Relaxed point defects in HfSnPd (F-43m)

Each is one defect in a periodic cell, named by the atoms that it adds and removes. Nearby atoms may have rearranged, and its site needn't be the most stable one. Unless it was free, the lattice is the bulk crystal's, which may come from another functional.

One interstitial Hf atom (Hf37Pd36Sn36, charge +4), relaxed in r2SCAN+rVV10:
109
Lattice="0 -6.3014 12.6027 12.6027 0 6.3014 -6.3014 12.6027 0" pbc="T T T"
Pd 1.574 1.574 1.563
Pd -1.572 4.722 1.575
Sn 0.005 -0.004 3.126
Hf 3.166 -0.003 3.132
Hf 0 3.14 3.114
Sn 3.145 3.141 3.15
Hf -3.149 6.31 3.145
Sn -3.134 9.436 3.14
Sn -0.009 6.3 3.159
Hf 3.138 6.299 3.153
Hf 0.004 9.455 3.158
Sn 0.002 12.597 3.155
Pd 1.612 -1.607 4.691
Pd 4.722 1.571 4.726
Pd 1.584 4.735 4.715
Pd -1.568 7.878 4.731
Pd 4.716 7.871 4.723
Pd 1.578 11.026 4.728
Pd -1.573 1.573 4.767
Hf 0.114 -0.108 6.195
Sn 0.056 3.22 6.239
Sn 3.174 -0.002 6.298
Hf 6.312 -0.004 6.301
Sn 9.454 -0.005 6.29
Hf 3.18 3.141 6.307
Sn 6.291 3.131 6.317
Hf 9.453 3.134 6.306
Sn -3.152 6.324 6.299
Hf 0.004 6.342 6.31
Sn 3.143 6.303 6.308
Hf 6.282 6.297 6.31
Sn 9.445 6.293 6.32
Hf -3.131 9.45 6.303
Sn 6.299 9.445 6.293
Sn 0.003 9.465 6.304
Hf 3.152 9.452 6.3
Pd 4.731 -1.566 7.882
Hf -1.574 1.57 7.875
Pd 1.533 1.575 7.877
Pd 7.883 1.57 7.879
Pd -1.572 4.699 7.879
Pd 4.714 4.723 7.876
Pd -4.721 7.879 7.88
Pd 1.576 7.89 7.881
Pd 7.878 7.877 7.865
Pd 4.732 11.029 7.867
Hf -0.001 -3.188 9.448
Sn 3.153 -3.138 9.447
Hf 3.187 0.008 9.448
Hf 9.466 -0.001 9.416
Sn 9.451 3.149 9.434
Hf 6.295 3.151 9.443
Sn 6.287 6.314 9.436
Hf 6.307 9.443 9.434
Hf 6.307 -3.14 9.456
Sn 0.061 -0.065 9.516
Sn 6.311 0.009 9.455
Sn -3.215 3.219 9.508
Sn 3.164 3.155 9.458
Hf -3.141 6.342 9.453
Sn 0.001 6.335 9.456
Hf 3.161 6.321 9.455
Sn 3.158 9.459 9.45
Hf 0.096 3.26 9.552
Pd 1.584 -1.584 11.038
Pd 7.866 -1.583 11.019
Pd -1.581 1.571 10.985
Pd 4.724 1.573 11.032
Pd -4.736 4.737 11.035
Pd 7.848 4.756 10.997
Pd -1.575 7.893 11.028
Pd 4.728 7.887 11.029
Pd 1.603 4.764 11.058
Sn 9.388 -0.063 12.541
Hf 9.357 3.262 12.508
Sn -0.007 -3.155 12.591
Hf 3.149 -3.151 12.604
Hf 9.456 -3.185 12.609
Sn 6.299 -3.145 12.612
Hf -0.007 0.004 12.637
Sn 3.137 0.006 12.606
Hf 6.264 0.001 12.615
Hf -3.142 3.145 12.63
Sn -0.003 3.154 12.621
Hf 3.154 3.153 12.619
Sn 6.282 3.151 12.602
Sn -3.143 6.302 12.597
Hf 0.002 6.32 12.617
Sn 3.164 6.313 12.62
Hf 6.294 6.307 12.602
Sn 6.307 9.436 12.599
Pd 7.874 -4.721 14.186
Pd 4.711 -1.574 14.179
Pd 11.031 -1.534 14.178
Pd 1.565 1.573 14.18
Pd 7.916 1.575 14.181
Pd -1.572 4.727 14.173
Pd 4.727 4.721 14.183
Sn 6.301 6.292 15.745
Hf 6.284 -3.164 15.757
Sn 9.449 -3.171 15.755
Sn 6.274 -0.007 15.756
Sn 3.137 3.148 15.756
Hf 6.264 3.139 15.753
Hf 3.15 6.293 15.757
Hf 9.345 -0.109 15.863
Pd 11.031 -4.73 17.321
Pd 7.84 -1.61 17.361
Hf 6.304 6.297 18.893

One interstitial Pd atom (Hf36Pd37Sn36, charge +2, atomic moments summing to 1.5 μB), relaxed in r2SCAN+rVV10:
109
Lattice="0 -6.3014 12.6027 12.6027 0 6.3014 -6.3014 12.6027 0" pbc="T T T"
Pd 1.576 1.573 1.577
Pd -1.58 4.723 1.577
Sn 0.002 -0.001 3.144
Hf 3.16 -0.006 3.144
Sn 3.153 3.149 3.149
Hf 0.005 3.155 3.138
Hf -3.152 6.303 3.144
Sn -0.004 6.306 3.146
Sn -3.141 9.442 3.139
Hf 0.001 9.447 3.155
Sn 0.005 12.601 3.152
Pd 1.595 -1.595 4.704
Pd -1.577 1.574 4.726
Pd 4.726 1.569 4.724
Pd 1.595 4.747 4.704
Pd -1.576 7.872 4.729
Pd 4.723 7.878 4.725
Pd 1.577 11.024 4.729
Hf 0.051 -0.037 6.256
Sn 3.158 -0.002 6.295
Hf 6.307 -0.004 6.302
Sn 9.449 0.001 6.299
Hf 12.596 0.007 6.305
Sn 6.29 3.142 6.311
Hf 9.45 3.142 6.307
Sn 0.046 3.197 6.252
Hf 3.166 3.156 6.294
Sn -3.155 6.302 6.294
Hf 0.011 6.313 6.294
Sn 3.152 6.307 6.302
Hf 6.292 6.297 6.305
Sn 9.445 6.297 6.307
Hf -3.139 9.448 6.299
Hf 3.151 9.448 6.304
Sn -6.296 9.452 6.297
Sn 0 9.454 6.299
Sn 6.296 9.452 6.302
Pd 4.726 -1.574 7.874
Pd -1.571 1.57 7.875
Pd 1.579 1.577 7.877
Pd 7.878 1.574 7.878
Pd -1.574 4.716 7.874
Pd 4.719 4.728 7.879
Pd -4.723 7.875 7.872
Pd 1.573 7.875 7.879
Pd 7.874 7.875 7.87
Pd 4.728 11.028 7.875
Sn 6.298 0.004 9.448
Hf 9.447 -0.014 9.439
Hf 6.295 3.147 9.444
Sn 9.445 3.154 9.446
Sn 6.29 6.312 9.443
Hf -0.006 9.445 9.444
Hf 6.304 9.447 9.443
Sn 3.15 9.452 9.446
Hf 0.013 -3.166 9.461
Sn 3.156 -3.153 9.451
Sn 0.05 -0.041 9.504
Hf 3.167 -0.01 9.457
Sn -3.2 3.197 9.495
Hf 0.052 3.187 9.502
Sn 3.158 3.157 9.458
Hf -3.155 6.311 9.459
Sn 0.003 6.302 9.455
Hf 3.158 6.31 9.456
Pd 7.854 -1.597 11.005
Pd -1.578 1.576 11.029
Pd 4.726 1.576 11.029
Pd -4.75 4.749 11.045
Pd 1.597 4.747 11.047
Pd 7.854 4.746 11.006
Pd -1.572 7.871 11.027
Pd 4.729 7.886 11.029
Pd 1.6 -1.598 11.052
Sn -0.002 -3.153 12.607
Hf 3.162 -3.162 12.611
Sn 6.299 -3.154 12.604
Hf 9.447 -3.16 12.598
Hf 0.003 -0.013 12.618
Sn 3.153 0.004 12.608
Hf 6.288 -0.013 12.598
Sn 9.402 -0.042 12.554
Hf 3.154 3.149 12.611
Hf -3.157 3.158 12.615
Sn 0.003 3.157 12.608
Sn 6.29 3.158 12.598
Hf 9.399 3.183 12.556
Sn -3.15 6.303 12.607
Hf 0.007 6.306 12.612
Sn 3.158 6.315 12.611
Hf 6.296 6.304 12.601
Pd 7.879 -4.723 14.184
Pd 4.727 -1.577 14.181
Pd 11.031 -1.564 14.179
Pd 1.57 1.578 14.176
Pd 7.869 1.576 14.178
Pd -1.569 4.726 14.176
Pd 4.726 4.728 14.176
Hf 3.154 0.006 15.746
Hf 6.297 -3.16 15.757
Sn 9.448 -3.149 15.756
Sn 6.29 -0.002 15.757
Hf 9.402 -0.037 15.8
Sn 3.147 3.154 15.753
Hf 6.286 3.156 15.758
Hf 3.152 6.296 15.756
Sn 6.295 6.307 15.75
Pd 11.024 -4.721 17.324
Pd 7.854 -1.594 17.348

One Hf vacancy (Hf35Pd36Sn36, charge -4), relaxed in r2SCAN+rVV10:
107
Lattice="0 -6.3014 12.6027 12.6027 0 6.3014 -6.3014 12.6027 0" pbc="T T T"
Pd -1.57 4.73 1.571
Pd 1.658 1.659 1.655
Sn 0.001 -0.001 3.036
Hf 3.136 0.006 3.131
Hf 0.01 3.131 3.13
Hf -3.149 6.302 3.146
Sn -0.001 6.296 3.148
Sn -3.155 9.453 3.147
Sn 6.3 0.001 3.15
Sn 3.178 3.18 3.178
Hf 0.001 9.457 3.15
Pd 1.573 -1.571 4.731
Pd -1.568 1.573 4.727
Pd 4.741 1.581 4.734
Pd 1.581 4.739 4.735
Pd -1.574 7.877 4.727
Pd 4.728 7.875 4.732
Pd 1.573 11.032 4.731
Hf 0.006 -0.001 6.275
Sn 3.158 0.002 6.291
Hf 6.33 0.001 6.301
Sn 9.563 0.001 6.301
Hf -3.146 3.148 6.292
Sn 0.006 3.148 6.291
Hf 9.473 3.134 6.295
Hf 3.159 3.153 6.302
Sn 6.309 3.161 6.305
Sn -3.153 6.301 6.304
Hf 0.001 6.302 6.3
Sn 3.151 6.312 6.307
Hf 6.303 6.328 6.306
Sn 9.451 6.301 6.3
Hf -3.154 9.452 6.301
Sn 0.003 9.454 6.301
Hf 3.17 9.473 6.31
Sn 6.3 9.562 6.302
Pd 4.727 -1.573 7.874
Pd 1.582 1.577 7.872
Pd 7.873 1.574 7.874
Pd -1.567 4.721 7.863
Pd 4.725 4.731 7.882
Pd -4.729 7.872 7.872
Pd 1.561 7.867 7.883
Pd 7.872 7.871 7.874
Pd 4.644 10.946 7.958
Sn 0.002 -0.009 9.439
Sn 6.304 0 9.449
Hf 9.475 -0.004 9.432
Sn -3.126 3.122 9.421
Hf 0.001 3.144 9.449
Sn 9.454 3.15 9.448
Hf 6.296 9.472 9.435
Hf -0.006 -3.172 9.469
Sn 3.145 -3.154 9.451
Hf 6.292 -3.153 9.455
Hf 3.152 -0.006 9.451
Sn 3.15 3.149 9.453
Hf 6.31 3.152 9.452
Hf -3.17 6.296 9.472
Sn -0.013 6.292 9.454
Hf 3.148 6.301 9.46
Sn 6.297 6.309 9.46
Sn 3.119 9.424 9.479
Pd -4.645 4.645 10.947
Pd 1.571 -1.569 11.027
Pd 7.863 -1.576 11.033
Pd -1.567 1.563 11.021
Pd 4.727 1.576 11.027
Pd 1.57 4.72 11.027
Pd 7.875 4.729 11.028
Pd -1.574 7.872 11.031
Pd 4.719 7.87 11.041
Sn 0 -3.263 12.6
Hf 3.131 -3.17 12.608
Sn 6.287 -3.152 12.602
Hf 9.449 -3.151 12.604
Hf 0 -0.027 12.6
Sn 3.146 -0.005 12.6
Hf 6.301 0.002 12.602
Sn 9.451 -0.002 12.588
Sn -0.011 3.141 12.6
Hf -3.17 3.167 12.597
Hf 3.15 3.151 12.61
Sn 6.299 3.154 12.606
Sn -3.266 6.299 12.603
Hf -0.026 6.298 12.604
Sn 3.137 6.297 12.611
Hf 6.3 6.303 12.629
Sn 6.299 9.451 12.601
Pd 7.862 -4.724 14.169
Pd 4.733 -1.561 14.178
Pd 11.027 -1.566 14.163
Pd 1.572 1.574 14.175
Pd 7.878 1.569 14.164
Pd -1.571 4.729 14.174
Pd 4.727 4.729 14.174
Sn 9.422 -3.122 15.724
Hf 9.455 -0.001 15.75
Hf 6.303 -3.147 15.755
Hf 3.155 0.008 15.756
Sn 6.3 0.014 15.754
Sn 3.149 3.153 15.755
Hf 6.308 3.172 15.773
Hf 3.168 6.308 15.773
Sn 6.299 6.301 15.864
Pd 10.945 -4.644 17.247
Pd 7.867 -1.56 17.328

Pd in place of one Sn atom (Hf36Pd37Sn35, charge -4), relaxed in r2SCAN+rVV10:
108
Lattice="0 -6.3014 12.6027 12.6027 0 6.3014 -6.3014 12.6027 0" pbc="T T T"
Pd 1.492 1.505 1.498
Pd -1.556 4.736 1.572
Sn -0.005 -0.009 3.136
Hf 0.197 3.156 3.149
Pd 3.154 3.152 3.15
Hf 3.151 6.095 3.147
Hf -3.139 6.307 3.146
Hf -0.002 9.449 3.145
Hf 3.15 0.205 3.15
Sn -0.013 6.318 3.167
Sn -3.16 9.505 3.151
Sn 0.003 12.585 3.165
Pd 1.568 -1.554 4.733
Pd -1.545 1.577 4.728
Pd 4.73 7.847 4.721
Pd -1.604 7.902 4.732
Pd 1.594 10.998 4.726
Pd 4.804 1.496 4.803
Pd 1.498 4.801 4.8
Hf 3.155 3.151 6.1
Sn -0.001 -3.145 6.302
Hf 0.018 0.015 6.296
Sn 3.165 -0.009 6.314
Hf 6.334 -0.032 6.331
Sn 9.452 -0.01 6.296
Sn 6.316 3.134 6.307
Hf -3.128 3.158 6.293
Sn -0.007 3.166 6.317
Hf 9.458 3.159 6.3
Sn -3.163 6.31 6.309
Hf -0.028 6.329 6.328
Sn 3.136 6.303 6.311
Hf 6.293 6.283 6.286
Sn 9.451 6.295 6.301
Sn -0.005 9.45 6.311
Hf 3.157 9.425 6.294
Sn 6.295 9.429 6.292
Hf -3.16 9.468 6.314
Pd 4.727 -1.593 7.905
Pd 1.572 1.573 7.862
Pd 7.908 1.576 7.893
Pd -1.59 4.738 7.898
Pd 4.734 4.73 7.856
Pd -4.732 7.882 7.887
Pd 1.568 7.884 7.9
Pd 7.879 7.876 7.876
Pd 4.719 11.003 7.868
Sn 3.149 3.155 9.398
Hf 6.316 3.16 9.435
Hf 3.154 6.291 9.448
Sn 6.299 6.301 9.443
Sn 3.142 -3.154 9.51
Hf 6.299 -3.153 9.48
Hf -0.004 -3.143 9.464
Sn 0.004 0.001 9.452
Hf 3.147 0.004 9.455
Sn 6.311 0.003 9.451
Hf 9.481 0.005 9.455
Sn -3.149 3.146 9.455
Hf 0.007 3.147 9.451
Sn 9.508 3.157 9.453
Hf -3.155 6.311 9.475
Sn -0.009 6.306 9.473
Sn 3.155 9.444 9.455
Hf 6.31 9.455 9.455
Pd 1.568 -1.567 11.045
Pd 7.903 -1.568 11.019
Pd -1.571 1.569 11.033
Pd 4.733 1.601 11.002
Pd -4.739 4.705 11.015
Pd 1.573 4.722 11.028
Pd 7.883 4.734 11.019
Pd 4.73 7.872 11.034
Pd -1.576 7.874 11.06
Sn -0.016 -3.162 12.59
Hf 9.449 -3.154 12.614
Sn 6.313 -3.138 12.598
Hf 0.015 -0.012 12.617
Sn 3.166 0.013 12.587
Hf 6.332 0.03 12.573
Sn 9.473 0.009 12.599
Sn -0.005 3.149 12.608
Hf 3.146 3.139 12.597
Hf -3.147 3.151 12.609
Sn 6.306 3.161 12.59
Sn -3.171 6.29 12.599
Hf -0.012 6.309 12.62
Sn 3.14 6.299 12.601
Hf 6.303 6.301 12.604
Hf 3.148 -3.147 12.808
Pd 4.805 -1.497 14.1
Pd 7.856 -4.736 14.173
Pd 11.03 -1.572 14.18
Pd 1.569 1.559 14.169
Pd 7.898 1.594 14.165
Pd -1.576 4.742 14.173
Pd 4.72 4.72 14.171
Sn 9.397 -3.151 15.746
Sn 6.316 0.004 15.734
Sn 3.151 3.092 15.744
Hf 6.293 3.132 15.749
Hf 3.136 6.291 15.745
Sn 6.289 6.294 15.744
Hf 6.103 -3.152 15.755
Hf 9.451 -0.005 15.756
Pd 11.004 -4.728 17.304
Pd 7.863 -1.569 17.331
Hf 6.272 6.273 18.874

Pd in place of one Sn atom (Hf36Pd37Sn35, charge -3, atomic moments summing to 0.7 μB), relaxed in r2SCAN+rVV10:
108
Lattice="0 -6.3014 12.6027 12.6027 0 6.3014 -6.3014 12.6027 0" pbc="T T T"
Sn -3.148 6.295 -0.001
Pd 1.499 1.501 1.52
Pd -1.559 4.73 1.573
Sn -0.013 -0.017 3.143
Hf 3.149 0.157 3.14
Pd 3.127 3.164 3.138
Hf -3.141 6.305 3.145
Hf -0.001 9.446 3.144
Sn -3.159 9.495 3.147
Hf 0.163 3.145 3.162
Hf 3.16 6.138 3.159
Sn -0.016 6.319 3.158
Pd 1.569 -1.559 4.729
Pd -1.555 1.576 4.73
Pd -1.602 7.9 4.729
Pd 4.73 7.854 4.723
Pd 1.59 11.004 4.724
Pd 4.8 1.504 4.773
Pd 1.504 4.8 4.778
Hf 3.146 3.158 6.104
Sn 0.001 -3.147 6.301
Hf 0.015 0.014 6.295
Sn 3.155 -0.003 6.303
Hf 6.321 -0.02 6.312
Sn 9.45 -0.008 6.296
Sn 6.31 3.146 6.298
Hf -3.132 3.158 6.295
Sn -0.007 3.167 6.313
Hf 9.461 3.156 6.3
Sn -3.163 6.308 6.306
Hf -0.027 6.328 6.32
Sn 3.136 6.305 6.309
Hf 6.296 6.287 6.287
Hf 3.153 9.429 6.294
Sn 6.296 9.434 6.295
Hf -3.159 9.465 6.31
Sn -0.006 9.453 6.307
Pd 4.723 -1.581 7.892
Pd 1.574 1.576 7.858
Pd 7.893 1.578 7.882
Pd -1.587 4.739 7.894
Pd 4.729 4.727 7.853
Pd -4.728 7.882 7.886
Pd 1.566 7.883 7.895
Pd 7.879 7.874 7.874
Pd 4.715 11.006 7.868
Sn 6.307 0.003 9.449
Hf 0.009 3.148 9.449
Sn 3.15 3.152 9.401
Hf 6.308 3.157 9.439
Sn 9.494 3.155 9.449
Hf 3.153 6.293 9.446
Sn 6.298 6.298 9.441
Hf 6.297 -3.15 9.471
Hf 0.004 -3.144 9.464
Sn 3.147 -3.15 9.502
Sn 0.01 0 9.452
Hf 3.146 0.004 9.457
Hf 9.47 0.006 9.451
Sn -3.146 3.148 9.455
Hf -3.151 6.311 9.472
Sn -0.007 6.306 9.469
Sn 3.151 9.445 9.455
Hf 6.307 9.452 9.452
Pd 1.575 -1.572 11.048
Pd 7.896 -1.567 11.019
Pd -1.568 1.569 11.031
Pd 4.73 1.592 11.011
Pd -4.735 4.709 11.018
Pd 1.577 4.722 11.025
Pd 7.88 4.732 11.019
Pd 4.731 7.872 11.031
Pd -1.574 7.877 11.058
Sn -0.005 -3.158 12.599
Hf 9.454 -3.151 12.609
Sn 6.317 -3.14 12.598
Hf 0.015 -0.012 12.616
Sn 3.162 0.004 12.596
Hf 6.328 0.025 12.585
Sn 9.469 0.007 12.6
Hf -3.146 3.148 12.606
Sn 0 3.149 12.605
Hf 3.15 3.14 12.6
Sn 6.306 3.158 12.593
Sn -3.166 6.288 12.598
Hf -0.006 6.307 12.614
Sn 3.145 6.299 12.599
Hf 6.304 6.301 12.603
Hf 3.167 -3.166 12.807
Pd 4.804 -1.505 14.127
Pd 7.867 -4.732 14.172
Pd 11.035 -1.572 14.179
Pd 1.574 1.562 14.171
Pd 7.898 1.594 14.168
Pd -1.575 4.737 14.169
Pd 4.723 4.722 14.172
Sn 9.416 -3.151 15.746
Hf 6.159 -3.149 15.743
Sn 6.325 0.011 15.743
Sn 3.152 3.104 15.745
Hf 3.145 6.293 15.746
Sn 6.295 6.296 15.746
Hf 9.458 -0.002 15.755
Hf 6.298 3.138 15.751
Sn 0.011 6.281 15.752
Pd 11.013 -4.727 17.312
Pd 7.871 -1.572 17.328
Hf 6.277 6.275 18.884
